Relaxed structures from a DFT study of Si on Hf's site in a stack of monoclinic HfO2(010) between TiN(001) electrodes

They can include metastable forms and reference structures, such as a clean host or a free molecule. Learned potentials proposed many of the starting structures, and made any amorphous part.

A periodic cell (Hf55N60O112SiTi60), relaxed in r2SCAN:
288
Lattice="10.59 0 0 3.6134 10.0883 0 0.1023 0.1834 29.9502" pbc="T T T"
N 10.094 4.492 0.025
N 5.991 5.318 0.048
Ti 3.925 5.825 0.026
N 12.451 6.176 0.049
Ti 10.427 6.595 0.008
Ti 8.686 9.106 0.029
N 6.612 9.494 0.047
N 9.449 0.262 0.091
Ti 7.405 0.679 0.074
N 5.34 1.103 0.093
Ti 3.326 1.403 0.053
Ti 9.732 2.376 0.096
Ti 5.735 3.196 0.072
Ti 1.509 4.132 0.085
Ti 8.056 4.909 0.053
Ti 6.314 7.426 0.056
N 10.743 8.68 0.09
Ti 4.51 9.851 0.1
Ti 12.732 8.266 0.198
N 3.306 1.53 2.118
Ti 1.249 1.952 2.123
N 9.785 2.39 2.145
N 5.678 3.222 2.139
Ti 3.62 3.653 2.093
N 1.562 4.058 2.138
Ti 10.105 4.503 2.14
N 8.045 4.91 2.13
Ti 5.991 5.332 2.133
N 3.933 5.744 2.123
N 6.309 7.415 2.135
Ti 4.263 7.825 2.138
Ti 9.468 0.299 2.185
N 7.417 0.699 2.168
Ti 5.357 1.103 2.178
Ti 7.735 2.812 2.156
Ti 12.457 6.148 2.168
N 10.41 6.588 2.152
Ti 8.357 7.006 2.152
N 12.776 8.265 2.171
Ti 10.697 8.681 2.198
N 8.663 9.101 2.162
Ti 6.624 9.509 2.156
N 4.553 9.936 2.151
Ti 3.312 1.551 4.247
N 1.263 1.965 4.235
N 3.627 3.65 4.224
Ti 1.572 4.076 4.249
N 9.484 0.286 4.284
Ti 7.435 0.7 4.29
N 5.373 1.124 4.271
Ti 9.798 2.388 4.254
N 7.743 2.809 4.255
Ti 5.683 3.237 4.254
N 10.106 4.496 4.274
Ti 8.053 4.919 4.278
N 5.996 5.333 4.26
Ti 3.945 5.749 4.263
N 12.473 6.173 4.285
Ti 10.416 6.597 4.318
N 8.364 7.013 4.285
Ti 6.311 7.425 4.278
N 4.256 7.849 4.261
Ti 12.783 8.275 4.292
N 10.728 8.695 4.312
Ti 8.677 9.105 4.304
N 6.62 9.53 4.287
Ti 4.561 9.946 4.253
Ti 1.267 1.978 6.331
Ti 7.769 2.803 6.347
Ti 3.62 3.659 6.332
Ti 9.509 0.285 6.394
N 7.446 0.711 6.416
Ti 5.377 1.107 6.362
N 3.323 1.558 6.363
N 9.811 2.392 6.362
N 5.694 3.236 6.352
N 1.578 4.082 6.362
Ti 10.118 4.51 6.428
N 8.053 4.921 6.375
Ti 6.002 5.359 6.393
N 3.95 5.762 6.366
Ti 12.49 6.186 6.416
N 10.426 6.606 6.42
Ti 8.366 7.034 6.421
N 6.317 7.446 6.404
Ti 4.271 7.863 6.374
N 12.801 8.283 6.403
N 8.68 9.119 6.417
Ti 6.626 9.54 6.423
N 4.577 9.962 6.391
Ti 10.731 8.701 6.45
Ti 5.691 3.163 8.319
Ti 3.312 1.667 8.418
N 1.279 2.006 8.391
Ti 9.833 2.361 8.429
N 3.649 3.658 8.419
Ti 1.633 4.054 8.397
Ti 8.025 4.859 8.413
Ti 3.954 5.728 8.43
Ti 7.446 0.82 8.495
N 5.382 1.166 8.52
N 7.742 2.819 8.461
Ti 10.413 6.601 8.472
Ti 6.273 7.441 8.518
N 4.273 7.867 8.462
Ti 12.891 8.295 8.464
Ti 8.641 9.197 8.458
Ti 4.614 9.99 8.495
N 9.543 0.295 8.577
N 10.121 4.492 8.612
N 6.001 5.274 8.64
N 8.378 7.031 8.585
N 10.724 8.723 8.626
N 12.498 6.194 8.678
N 6.646 9.601 8.718
O 9.893 2.386 10.501
O 8.058 5.019 10.519
O 3.983 5.583 10.474
O 6.336 7.348 10.548
O 7.747 0.603 10.586
O 3.012 1.911 10.578
O 12.734 8.322 10.629
O 4.669 10.044 10.559
O 1.573 4.192 10.736
O 10.384 6.614 10.688
Hf 9.984 4.316 10.787
Hf 10.695 8.89 10.786
O 8.595 9.004 10.774
Hf 5.884 5.154 10.925
Hf 12.832 6.325 11.049
Hf 6.63 9.963 11.021
Hf 9.77 0.458 11.165
Hf 8.196 6.986 11.186
Si 2.326 2.967 11.598
O 5.83 3.425 11.9
O 1.187 2.274 12.509
O 6.819 5.91 12.603
O 4.052 1.034 12.688
O 3.29 3.724 12.704
O 3.555 6.611 12.707
O 9.471 4.252 12.812
O 11.233 8.935 12.841
O 6.219 8.964 12.805
O 9.089 1.459 12.931
O 11.82 5.905 12.886
O 3.418 9.377 12.87
O 8.963 7.127 13.032
Hf 5.04 2.723 13.554
Hf 4.591 8.012 13.727
Hf 10.414 2.73 13.906
Hf 10.724 7.255 13.938
Hf 8.057 5.227 14.095
Hf 2.822 5.235 14.163
Hf 12.536 9.997 14.239
Hf 7.281 9.993 14.327
O 5.367 1.117 14.835
O 6.551 3.852 14.779
O 4.403 6.238 14.988
O 10.526 1.098 15.086
O 11.908 3.795 15.138
O 3.996 3.718 15.214
O 9.642 6.106 15.187
O 3.217 8.676 15.345
O 5.809 8.747 15.332
O 9.223 3.673 15.393
O 11.165 8.708 15.388
O 8.457 8.794 15.437
O 12.257 6.337 15.461
O 2.689 1.146 15.568
O 7.953 1.099 15.627
O 7.109 6.217 15.604
Hf 5.491 5.076 16.234
Hf 9.884 10.121 16.321
Hf 10.739 5.015 16.432
Hf 4.625 10.116 16.404
Hf 8.079 2.731 16.835
Hf 2.79 2.824 16.767
Hf 7.241 7.833 16.847
Hf 12.531 7.881 16.886
O 1.095 1.781 17.49
O 6.319 1.756 17.457
O 5.54 6.768 17.509
O 10.89 6.752 17.587
O 4.235 4.192 17.78
O 6.891 4.189 17.816
O 1.615 4.213 17.877
O 9.539 4.169 17.91
O 3.381 9.247 17.877
O 8.7 9.244 17.912
O 6.041 9.259 17.927
O 11.333 9.249 17.965
O 3.714 1.762 18.245
O 9.014 1.735 18.287
O 2.921 6.769 18.253
O 8.212 6.772 18.277
Hf 5.448 2.846 18.935
Hf 10.771 2.816 18.991
Hf 4.636 7.845 18.963
Hf 9.912 7.86 18.989
Hf 8.168 5.04 19.399
Hf 2.893 5.07 19.399
Hf 7.34 10.125 19.39
Hf 12.606 10.112 19.44
O 5.45 1.127 20.088
O 10.734 1.09 20.064
O 4.606 6.126 20.075
O 9.869 6.132 20.121
O 1.466 3.705 20.413
O 6.754 3.7 20.391
O 5.901 8.751 20.424
O 4.113 3.698 20.521
O 9.4 3.665 20.539
O 3.25 8.735 20.519
O 11.187 8.745 20.482
O 8.556 8.759 20.548
O 7.238 6.147 20.848
O 2.82 1.101 20.876
O 8.104 1.101 20.934
O 12.575 6.154 20.881
Hf 10.842 5.092 21.546
Hf 5.563 5.088 21.555
Hf 4.691 10.179 21.552
Hf 9.977 10.176 21.583
Hf 2.862 2.787 22.021
Hf 7.267 7.857 21.968
Hf 12.582 7.88 22.005
Hf 8.192 2.798 22.098
O 1.123 1.811 22.663
O 5.532 6.83 22.672
O 10.899 6.78 22.732
O 6.428 1.757 22.808
O 9.579 4.298 23.015
O 3.41 9.346 23.019
O 6.094 9.292 23.048
O 1.721 4.208 23.07
O 4.29 4.233 23.075
O 6.918 4.207 23.071
O 8.698 9.31 23.083
O 11.372 9.259 23.098
O 8.225 6.826 23.41
O 9.246 1.788 23.526
O 3.717 1.793 23.583
O 2.922 6.92 23.57
Hf 4.683 8.065 24.137
Hf 10.865 3.007 24.2
Hf 9.917 7.879 24.15
Hf 5.443 2.879 24.259
Hf 2.978 5.164 24.518
Hf 8.162 5.119 24.573
Hf 7.334 10.039 24.604
Hf 12.588 10.064 24.632
O 11.844 4.775 25.44
O 5.187 1.224 25.512
O 4.735 6.533 25.51
O 0.934 1.848 25.648
O 9.363 3.752 25.619
O 6.786 3.901 25.592
O 9.608 6.326 25.566
O 8.549 8.698 25.596
O 11.126 8.861 25.557
O 5.849 9.034 25.593
O 4.119 3.938 25.711
O 3.292 8.852 25.672
O 7.982 1.323 25.766
Hf 10.003 10.149 26.627
Hf 6.045 5.437 26.907
Hf 10.526 4.856 27.038
Hf 7.924 2.857 27.214
Hf 8.508 7.264 27.232
Hf 4.589 8.141 27.197
Hf 1.185 1.835 27.641
O 8.146 5.064 27.73
O 3.207 1.838 27.825
Hf 3.732 3.768 27.79
O 6.455 7.367 27.751
O 9.894 2.812 27.893
O 5.855 3.529 27.898
O 1.656 4.059 27.887
O 4.148 5.953 27.861
O 10.398 6.644 27.93
O 4.529 9.989 27.946
O 8.926 9.153 27.996
O 7.338 1.086 28.065
N 4.317 8.017 29.81
N 1.317 2.089 29.912
N 7.836 2.996 29.924
N 3.719 3.817 29.908
N 8.451 7.176 29.905

A periodic cell (Hf55N60O112SiTi60), relaxed in r2SCAN:
288
Lattice="10.59 0 0 3.6134 10.0883 0 0.1023 0.1834 29.9502" pbc="T T T"
N 10.104 4.507 0.02
N 6.001 5.335 0.049
Ti 3.938 5.841 0.02
N 12.463 6.19 0.047
Ti 10.437 6.607 0.006
Ti 8.694 9.123 0.03
N 6.623 9.507 0.045
N 9.459 0.277 0.09
Ti 7.417 0.69 0.067
N 5.351 1.117 0.091
Ti 3.335 1.415 0.05
Ti 9.743 2.392 0.096
Ti 5.747 3.208 0.076
Ti 1.519 4.149 0.085
Ti 8.07 4.925 0.053
Ti 6.325 7.438 0.056
N 10.754 8.695 0.088
Ti 4.526 9.864 0.1
Ti 12.743 8.281 0.196
N 3.318 1.546 2.115
Ti 1.261 1.968 2.12
N 9.797 2.408 2.143
N 5.691 3.237 2.124
Ti 3.631 3.67 2.095
N 1.573 4.075 2.136
Ti 10.117 4.522 2.136
N 8.057 4.927 2.131
Ti 6.005 5.35 2.139
N 3.946 5.761 2.12
Ti 8.367 7.022 2.146
N 6.322 7.431 2.141
Ti 4.276 7.842 2.132
Ti 9.48 0.315 2.183
N 7.429 0.717 2.163
Ti 5.368 1.119 2.179
Ti 7.748 2.829 2.154
Ti 12.469 6.165 2.166
N 10.421 6.606 2.153
N 12.788 8.282 2.168
Ti 10.708 8.698 2.195
N 8.675 9.115 2.161
Ti 6.636 9.524 2.157
N 4.565 9.953 2.151
Ti 3.324 1.571 4.245
N 1.274 1.985 4.23
Ti 9.812 2.409 4.248
Ti 5.698 3.259 4.221
N 3.642 3.668 4.223
Ti 1.582 4.098 4.241
Ti 4.574 9.964 4.25
N 9.497 0.307 4.278
Ti 7.448 0.721 4.297
N 5.385 1.146 4.264
N 7.755 2.831 4.255
N 10.12 4.516 4.276
Ti 8.068 4.942 4.28
N 6.011 5.349 4.263
Ti 3.959 5.768 4.268
N 12.487 6.193 4.281
Ti 10.426 6.617 4.318
N 8.377 7.032 4.294
Ti 6.324 7.442 4.291
N 4.267 7.868 4.259
Ti 12.796 8.294 4.291
N 10.741 8.714 4.307
Ti 8.689 9.117 4.302
N 6.632 9.549 4.289
Ti 5.39 1.168 6.349
Ti 1.289 2.001 6.323
Ti 7.753 2.845 6.348
Ti 3.662 3.672 6.325
Ti 9.53 0.314 6.386
N 7.46 0.737 6.4
N 3.336 1.582 6.353
N 9.82 2.418 6.36
N 5.707 3.256 6.374
N 1.599 4.101 6.359
Ti 10.125 4.527 6.438
N 8.066 4.94 6.382
Ti 6.018 5.346 6.389
N 3.964 5.781 6.364
Ti 12.499 6.207 6.409
N 10.44 6.625 6.415
N 6.328 7.455 6.417
Ti 4.289 7.885 6.378
N 12.814 8.308 6.392
Ti 10.739 8.72 6.445
N 8.693 9.152 6.409
Ti 6.638 9.565 6.427
N 4.593 9.985 6.387
Ti 8.38 7.042 6.455
Ti 3.317 1.687 8.403
N 1.295 2.03 8.386
Ti 9.869 2.386 8.424
N 7.769 2.841 8.443
N 3.643 3.688 8.388
Ti 1.63 4.086 8.384
Ti 8.037 4.845 8.425
Ti 3.946 5.747 8.426
Ti 12.909 8.329 8.445
Ti 8.657 9.263 8.435
Ti 7.473 0.854 8.455
N 5.395 1.166 8.48
Ti 10.494 6.611 8.462
Ti 6.24 7.478 8.491
N 4.282 7.898 8.472
Ti 4.627 10.015 8.489
N 9.563 0.323 8.57
Ti 5.693 3.165 8.567
N 10.136 4.518 8.632
N 6.016 5.335 8.593
N 8.391 7.057 8.634
N 10.738 8.755 8.598
N 12.51 6.222 8.669
N 6.66 9.618 8.75
O 9.957 2.399 10.514
O 5.634 3.225 10.463
O 3.96 5.655 10.451
O 7.775 0.686 10.565
O 3.038 1.955 10.565
O 8.05 4.991 10.615
O 12.737 8.39 10.634
O 4.695 10.078 10.566
O 10.492 6.646 10.727
O 6.345 7.215 10.713
Hf 10.716 8.993 10.731
O 1.607 4.246 10.833
Hf 10.007 4.315 10.81
Hf 8.283 7.04 10.79
O 8.618 9.099 10.784
Hf 5.83 5.062 10.912
Hf 6.655 10.054 11.024
Hf 9.79 0.469 11.147
Hf 12.825 6.393 11.074
Si 2.443 3.026 11.625
O 1.36 2.29 12.575
O 3.496 3.792 12.649
O 4.181 1.163 12.731
O 3.585 6.636 12.705
O 9.565 4.172 12.833
O 11.055 9.012 12.816
O 6.2 9.093 12.815
O 3.37 9.343 12.841
O 9.123 1.435 12.932
O 6.339 4.469 12.886
O 8.611 6.781 12.883
O 11.811 6.085 13.003
Hf 5.176 2.828 13.696
Hf 4.592 8.059 13.738
Hf 10.388 7.301 13.759
Hf 10.52 2.665 13.913
Hf 8.07 4.969 14.129
Hf 2.861 5.29 14.171
Hf 12.517 9.94 14.217
Hf 7.317 10.07 14.31
O 5.385 1.18 14.912
O 4.505 6.223 14.936
O 10.554 1.023 15.063
O 1.366 3.744 15.137
O 9.701 6.049 15.126
O 6.682 3.625 15.211
O 4.057 3.716 15.193
O 3.231 8.634 15.326
O 11.165 8.586 15.323
O 5.852 8.75 15.327
O 8.515 8.763 15.305
O 9.267 3.62 15.355
O 7.154 6.156 15.539
O 7.995 1.024 15.646
O 2.707 1.15 15.582
O 12.466 6.158 15.691
Hf 5.515 5.077 16.296
Hf 9.932 10.073 16.32
Hf 10.797 5.009 16.423
Hf 4.648 10.095 16.42
Hf 8.039 2.739 16.803
Hf 2.794 2.821 16.776
Hf 7.271 7.812 16.784
Hf 12.546 7.836 16.872
O 6.347 1.7 17.495
O 1.109 1.765 17.485
O 5.571 6.769 17.485
O 10.878 6.74 17.573
O 4.236 4.18 17.776
O 8.693 9.209 17.845
O 1.613 4.183 17.903
O 6.882 4.178 17.889
O 9.533 4.158 17.873
O 3.394 9.227 17.864
O 6.064 9.23 17.916
O 11.33 9.229 17.939
O 3.725 1.75 18.245
O 9.017 1.724 18.28
O 2.925 6.772 18.297
O 8.209 6.754 18.253
Hf 5.463 2.818 18.946
Hf 10.757 2.805 18.979
Hf 4.647 7.834 18.97
Hf 9.911 7.843 18.975
Hf 8.176 5.026 19.4
Hf 2.899 5.056 19.409
Hf 7.342 10.108 19.381
Hf 12.611 10.108 19.417
O 5.455 1.1 20.086
O 10.743 1.075 20.052
O 4.636 6.103 20.059
O 9.889 6.12 20.105
O 1.468 3.691 20.419
O 6.767 3.671 20.424
O 5.908 8.741 20.42
O 4.122 3.681 20.518
O 9.407 3.655 20.529
O 3.263 8.724 20.511
O 8.559 8.741 20.523
O 11.195 8.732 20.466
O 7.254 6.132 20.848
O 2.828 1.087 20.864
O 8.117 1.086 20.931
O 12.596 6.136 20.896
Hf 10.851 5.081 21.544
Hf 4.694 10.171 21.545
Hf 5.574 5.072 21.558
Hf 9.991 10.161 21.579
Hf 2.864 2.776 22.015
Hf 7.275 7.846 21.963
Hf 12.592 7.875 21.997
Hf 8.193 2.79 22.091
O 1.129 1.799 22.66
O 5.541 6.823 22.664
O 10.904 6.775 22.723
O 6.436 1.745 22.804
O 9.583 4.29 23.006
O 3.416 9.339 23.013
O 6.103 9.283 23.041
O 1.726 4.196 23.071
O 4.295 4.225 23.069
O 6.923 4.198 23.08
O 8.706 9.299 23.068
O 11.38 9.251 23.091
O 8.231 6.821 23.409
O 9.254 1.781 23.524
O 3.726 1.785 23.576
O 2.929 6.917 23.567
Hf 9.926 7.872 24.146
Hf 4.691 8.059 24.132
Hf 10.868 3 24.197
Hf 5.45 2.876 24.257
Hf 2.983 5.159 24.513
Hf 8.168 5.115 24.574
Hf 7.342 10.034 24.596
Hf 12.596 10.06 24.628
O 11.85 4.779 25.437
O 5.195 1.221 25.507
O 4.747 6.531 25.506
O 0.944 1.852 25.647
O 9.372 3.753 25.617
O 6.793 3.898 25.595
O 9.617 6.326 25.563
O 8.559 8.699 25.589
O 11.134 8.86 25.551
O 5.857 9.036 25.587
O 4.124 3.934 25.706
O 3.302 8.853 25.667
O 7.996 1.32 25.768
Hf 10.014 10.151 26.622
Hf 6.056 5.445 26.907
Hf 10.534 4.862 27.036
Hf 7.933 2.863 27.215
Hf 8.518 7.271 27.229
Hf 4.601 8.15 27.194
Hf 1.195 1.844 27.642
O 8.157 5.072 27.727
O 6.466 7.376 27.748
O 3.217 1.848 27.825
Hf 3.741 3.777 27.788
O 9.904 2.821 27.892
O 5.863 3.541 27.899
O 1.667 4.069 27.884
O 4.159 5.964 27.858
O 10.408 6.653 27.927
O 4.54 9.998 27.944
O 8.936 9.159 27.992
O 7.342 1.094 28.062
N 4.329 8.03 29.81
N 1.329 2.102 29.91
N 7.847 3.009 29.919
N 3.73 3.832 29.903
N 8.462 7.189 29.905

A periodic cell (Hf56N60O112Ti60), relaxed in r2SCAN:
288
Lattice="10.59 0 0 3.6134 10.0883 0 0.1023 0.1834 29.9502" pbc="T T T"
Ti 3.323 1.354 0.034
N 10.091 4.447 0
Ti 8.053 4.868 0.032
N 5.987 5.271 0.021
Ti 3.918 5.775 0.011
N 12.448 6.125 0.032
Ti 10.428 6.552 -0.003
Ti 6.306 7.381 0.033
Ti 8.682 9.061 0.019
N 6.607 9.448 0.025
N 9.446 0.213 0.071
Ti 7.405 0.627 0.056
N 5.338 1.057 0.072
Ti 9.729 2.327 0.076
Ti 5.732 3.146 0.054
Ti 1.506 4.08 0.071
N 10.742 8.632 0.071
Ti 4.506 9.81 0.076
Ti 12.729 8.216 0.175
N 7.415 0.643 2.142
N 3.302 1.474 2.093
Ti 1.246 1.895 2.102
N 9.782 2.335 2.122
Ti 7.731 2.759 2.132
N 5.674 3.165 2.12
Ti 3.617 3.595 2.072
N 1.56 4 2.123
Ti 10.104 4.445 2.119
N 8.041 4.853 2.106
Ti 5.986 5.273 2.106
N 3.93 5.684 2.107
N 10.407 6.53 2.131
Ti 8.352 6.948 2.128
N 6.306 7.356 2.11
Ti 4.26 7.767 2.11
N 12.774 8.207 2.144
N 8.659 9.044 2.136
Ti 6.618 9.451 2.132
N 4.549 9.879 2.125
Ti 9.466 0.244 2.162
Ti 5.353 1.049 2.158
Ti 12.456 6.089 2.151
Ti 10.695 8.622 2.174
N 9.48 0.22 4.249
N 5.369 1.055 4.24
Ti 3.308 1.483 4.217
N 1.261 1.898 4.215
Ti 9.797 2.325 4.229
N 7.74 2.742 4.228
Ti 5.676 3.171 4.232
N 3.623 3.578 4.216
Ti 1.574 4.005 4.231
Ti 8.049 4.847 4.245
N 5.991 5.26 4.236
Ti 3.941 5.673 4.242
N 8.361 6.941 4.25
Ti 6.302 7.351 4.244
N 4.25 7.778 4.229
N 6.614 9.458 4.248
Ti 4.557 9.879 4.229
Ti 7.431 0.635 4.255
N 10.105 4.427 4.251
N 12.472 6.103 4.263
Ti 10.416 6.526 4.286
Ti 12.781 8.205 4.259
N 10.726 8.626 4.281
Ti 8.675 9.034 4.266
Ti 9.5 0.218 6.345
Ti 5.372 1.023 6.317
N 3.32 1.469 6.336
Ti 1.273 1.91 6.317
N 9.811 2.318 6.335
Ti 7.768 2.729 6.317
N 5.688 3.152 6.335
Ti 3.611 3.57 6.34
N 8.054 4.837 6.349
N 6.311 7.354 6.348
Ti 4.256 7.772 6.342
N 4.566 9.882 6.338
N 7.439 0.635 6.374
N 1.578 4.005 6.356
Ti 10.121 4.431 6.398
Ti 5.997 5.27 6.375
N 3.945 5.672 6.352
Ti 12.49 6.103 6.386
N 10.428 6.526 6.39
Ti 8.369 6.942 6.376
N 12.795 8.204 6.37
Ti 10.731 8.622 6.415
N 8.677 9.032 6.369
Ti 6.617 9.445 6.379
Ti 5.689 3.067 8.303
Ti 7.452 0.728 8.449
N 5.39 1.052 8.441
Ti 3.326 1.514 8.412
N 1.285 1.913 8.403
Ti 9.825 2.288 8.397
N 7.741 2.736 8.431
Ti 1.642 3.977 8.413
Ti 8.031 4.777 8.392
Ti 3.948 5.658 8.42
Ti 10.42 6.525 8.44
Ti 6.279 7.296 8.417
N 4.264 7.769 8.424
Ti 12.87 8.212 8.432
Ti 8.661 9.085 8.404
Ti 4.546 9.911 8.403
N 9.512 0.228 8.499
N 3.65 3.539 8.481
N 8.376 6.936 8.519
N 6.61 9.429 8.545
N 10.123 4.419 8.59
N 6.003 5.174 8.627
N 12.499 6.13 8.617
N 10.723 8.645 8.596
O 3.335 1.29 10.439
O 9.9 2.328 10.47
O 8.084 4.945 10.486
O 4.018 5.54 10.496
O 6.379 7.302 10.53
O 4.535 9.924 10.482
O 7.737 0.559 10.551
O 12.715 8.264 10.602
O 1.553 4.283 10.677
O 10.368 6.567 10.682
O 8.606 8.877 10.734
Hf 6.441 9.443 10.729
Hf 10.055 4.251 10.788
Hf 10.695 8.837 10.763
Hf 5.929 5.068 10.913
Hf 2.283 6.293 11.107
Hf 9.711 0.46 11.205
Hf 8.279 6.872 11.218
Hf 2.716 2.761 11.59
O 5.811 3.349 11.873
O 1.121 2.279 12.537
O 6.882 5.841 12.586
O 3.557 6.771 12.734
O 9.494 4.322 12.81
O 6.255 9.042 12.809
O 11.256 8.984 12.83
O 3.539 4.083 12.852
O 11.848 5.974 12.939
O 3.421 9.489 12.909
O 9.05 1.543 12.959
O 3.785 1.563 12.959
O 8.994 7.143 13.059
Hf 5.151 2.931 13.717
Hf 4.597 8.132 13.772
Hf 10.424 2.812 13.924
Hf 10.761 7.338 13.971
Hf 8.121 5.323 14.16
Hf 2.865 5.369 14.235
Hf 12.53 10.098 14.273
Hf 7.247 10.166 14.32
O 5.43 1.183 14.775
O 6.62 3.946 14.906
O 4.446 6.366 15.031
O 10.523 1.191 15.118
O 11.932 3.894 15.176
O 9.657 6.231 15.247
O 4.04 3.847 15.364
O 9.238 3.793 15.418
O 3.213 8.776 15.384
O 11.158 8.816 15.406
O 5.812 8.892 15.351
O 8.43 8.939 15.44
O 12.242 6.461 15.513
O 7.112 6.344 15.618
O 2.711 1.244 15.666
O 7.965 1.199 15.669
Hf 6.265 0.13 16.338
Hf 5.509 5.205 16.326
Hf 1.007 0.137 16.452
Hf 10.757 5.109 16.47
Hf 2.793 2.934 16.83
Hf 8.071 2.843 16.851
Hf 7.249 7.963 16.857
Hf 12.525 7.986 16.927
O 6.285 1.877 17.444
O 1.075 1.889 17.527
O 5.552 6.884 17.548
O 10.896 6.847 17.635
O 1.611 4.32 17.918
O 4.242 4.306 17.873
O 6.891 4.296 17.854
O 9.535 4.263 17.934
O 3.375 9.347 17.915
O 8.695 9.341 17.927
O 6.034 9.362 17.962
O 11.318 9.355 17.988
O 8.985 1.837 18.322
O 3.702 1.865 18.306
O 2.925 6.863 18.281
O 8.208 6.871 18.292
Hf 5.448 2.929 18.975
Hf 10.754 2.907 19.027
Hf 4.628 7.94 19.004
Hf 9.902 7.947 19.014
Hf 3.721 0.123 19.421
Hf 8.165 5.138 19.424
Hf 2.897 5.159 19.434
Hf 12.595 10.204 19.463
O 5.455 1.2 20.109
O 10.723 1.174 20.092
O 4.6 6.22 20.116
O 9.861 6.218 20.15
O 1.466 3.781 20.44
O 6.756 3.778 20.418
O 3.242 8.82 20.547
O 5.896 8.831 20.457
O 11.183 8.82 20.502
O 9.392 3.75 20.564
O 4.114 3.78 20.564
O 8.546 8.839 20.571
O 2.815 1.174 20.906
O 7.225 6.229 20.866
O 12.562 6.235 20.904
O 8.094 1.174 20.959
Hf 6.356 0.15 21.609
Hf 1.068 0.164 21.577
Hf 5.558 5.158 21.585
Hf 10.837 5.163 21.569
Hf 2.858 2.861 22.047
Hf 7.259 7.929 21.996
Hf 12.576 7.951 22.026
Hf 8.186 2.866 22.116
O 1.114 1.883 22.678
O 5.531 6.895 22.703
O 6.419 1.817 22.823
O 10.893 6.844 22.752
O 9.577 4.356 23.038
O 3.404 9.408 23.045
O 1.715 4.278 23.088
O 4.287 4.294 23.107
O 6.911 4.269 23.085
O 11.361 9.323 23.116
O 6.079 9.359 23.073
O 8.686 9.364 23.105
O 8.213 6.874 23.427
O 9.236 1.843 23.537
O 3.703 1.847 23.604
O 2.913 6.973 23.582
Hf 10.861 3.057 24.211
Hf 9.903 7.922 24.167
Hf 4.671 8.12 24.159
Hf 5.434 2.918 24.274
Hf 2.98 5.222 24.544
Hf 8.155 5.159 24.589
Hf 7.315 10.086 24.632
Hf 12.585 10.11 24.646
O 5.174 1.259 25.526
O 11.844 4.796 25.462
O 4.71 6.565 25.527
O 0.911 1.848 25.633
O 9.357 3.778 25.631
O 6.785 3.923 25.596
O 9.602 6.355 25.574
O 8.53 8.728 25.607
O 11.122 8.89 25.568
O 5.842 9.056 25.615
O 4.121 3.97 25.721
O 3.277 8.88 25.689
O 7.949 1.359 25.755
Hf 9.984 10.162 26.629
Hf 6.035 5.428 26.922
Hf 10.524 4.848 27.053
Hf 7.918 2.855 27.217
Hf 8.5 7.263 27.238
Hf 4.568 8.121 27.212
Hf 1.176 1.813 27.621
O 8.139 5.054 27.734
O 3.201 1.802 27.797
Hf 3.727 3.733 27.779
O 6.442 7.356 27.756
O 9.888 2.784 27.883
O 5.851 3.496 27.885
O 1.652 4.022 27.881
O 4.134 5.914 27.858
O 10.396 6.636 27.93
O 4.519 9.975 27.942
O 8.924 9.143 27.995
O 7.356 1.062 28.057
N 4.31 7.973 29.776
N 1.314 2.045 29.895
N 7.833 2.954 29.904
N 3.715 3.768 29.895
N 8.446 7.135 29.882
